Relaxed surfaces of Rb2Mo3O10 (C2/c)

Miller indices refer to the conventional cell with roughly a = 13.9 Å, b = 8.1 Å, c = 9.2 Å, beta = 98.5°. A slab's termination, or an adsorbate's site, needn't be the most stable one. Unless it was free, the lattice is the bulk crystal's, which may come from another functional.

A (221) slab (24 Mo, 80 O and 16 Rb atoms), relaxed in r2SCAN with the first 60 atoms held:
120
Lattice="8.1797 0 0 1.8857 20.0965 0 0 0 30.8603" pbc="T T F"
O 8.098 17.087 12.54
O 2.098 9.381 12.63
O 4.914 9.996 12.694
Rb 1.533 14.6 12.686
Mo 3.893 8.624 12.772
O 2.811 1.982 12.864
O 5.634 4.792 13.143
O 5.034 14.767 13.248
Rb 9.859 19.39 13.198
Mo 4.549 1.011 13.439
O 6.155 1.634 13.372
O 2.912 6.74 13.447
Mo 1.401 5.546 13.514
O 5.175 7.498 13.722
O 1.351 11.879 13.664
O 0.81 3.768 13.917
O 6.52 19.484 13.975
Mo 4.585 5.721 14.125
O 3.073 4.527 14.192
Mo 1.437 10.256 14.2
O 8.01 9.632 14.267
Rb 6.192 11.973 14.441
O 2.837 16.596 14.391
O 8.531 6.475 14.496
O 3.174 9.284 14.776
O 1.071 1.271 14.946
Mo 2.092 2.642 14.868
O 3.887 1.886 15.009
Rb 6.338 16.763 14.954
O 7.953 14.276 15.1
O 5.112 5.567 15.761
Rb 6.726 3.08 15.907
O 9.177 17.957 15.851
O 3.814 18.573 15.915
Mo 2.793 17.201 15.993
O 1.711 10.559 16.084
Rb 6.873 7.87 16.419
O 4.533 13.369 16.364
O 2.048 3.247 16.469
O 5.055 10.211 16.593
Mo 3.448 9.587 16.66
Mo 8.48 14.122 16.735
O 1.812 15.317 16.668
O 6.544 0.359 16.885
O 4.074 16.075 16.943
O 7.89 12.345 17.138
O 3.534 7.964 17.196
Mo 3.484 14.298 17.346
O 1.972 13.103 17.413
Mo 8.516 18.833 17.421
O 6.909 18.209 17.488
O 8.03 5.076 17.612
Rb 3.205 0.453 17.662
O 7.431 15.051 17.717
O 2.074 17.861 17.997
Mo 9.171 11.219 18.088
Rb 3.352 5.243 18.174
O 8.15 9.847 18.166
O 2.787 10.463 18.23
O 4.967 2.756 18.32
O 7.21 19.559 7.99
O 3.946 17.287 8.564
Rb 2.156 19.506 8.663
O 6.231 11.663 9.16
O 3.243 0.808 9.383
Mo 5.038 0.132 9.527
O 6.04 1.529 9.539
O 9 12.249 9.633
Rb 3.383 10.887 9.79
O 8.71 16.482 9.903
Mo 4.428 17.173 10.194
O 5.955 18.343 10.2
Mo 7.432 12.047 10.346
O 2.473 3.289 10.45
O 8.197 19.124 10.587
O 3.826 15.413 10.71
O 6.098 16.098 10.845
Mo 7.627 17.34 10.892
O 0.942 1.055 11.001
Mo 2.559 1.674 10.967
O 3.342 18.141 11.11
O 3.982 8.037 11.168
Rb 7.359 3.322 11.34
O 6.902 13.627 11.322
O 4.26 12.903 11.44
O 7.538 10.743 11.476
O 4.288 0.727 11.565
Mo 5.159 14.36 11.596
O 0.814 5.683 11.904
Rb 7.419 8.087 11.947
Rb 5.645 11.756 18.913
O 4.071 14.16 18.956
Mo 7.906 5.483 19.264
O 8.777 19.117 19.295
O 8.804 6.941 19.42
O 5.527 9.101 19.384
O 6.162 6.216 19.538
Rb 5.706 16.521 19.52
O 9.083 11.807 19.692
O 1.542 1.703 19.75
Mo 2.325 18.169 19.894
O 3.943 18.789 19.859
Mo 5.438 2.504 19.969
O 6.967 3.745 20.015
O 1.058 4.43 20.151
O 4.868 0.72 20.273
O 2.412 16.554 20.411
Mo 5.633 7.796 20.515
O 7.109 1.5 20.66
Mo 0.457 2.67 20.666
O 4.355 3.361 20.957
Rb 1.501 8.957 21.071
O 4.064 7.595 21.227
O 7.025 18.315 21.322
Mo 8.026 19.711 21.333
O 9.822 19.036 21.478
O 6.834 8.18 21.701
Rb 2.728 0.338 22.197
O 0.939 2.556 22.296
O 5.854 0.284 22.87
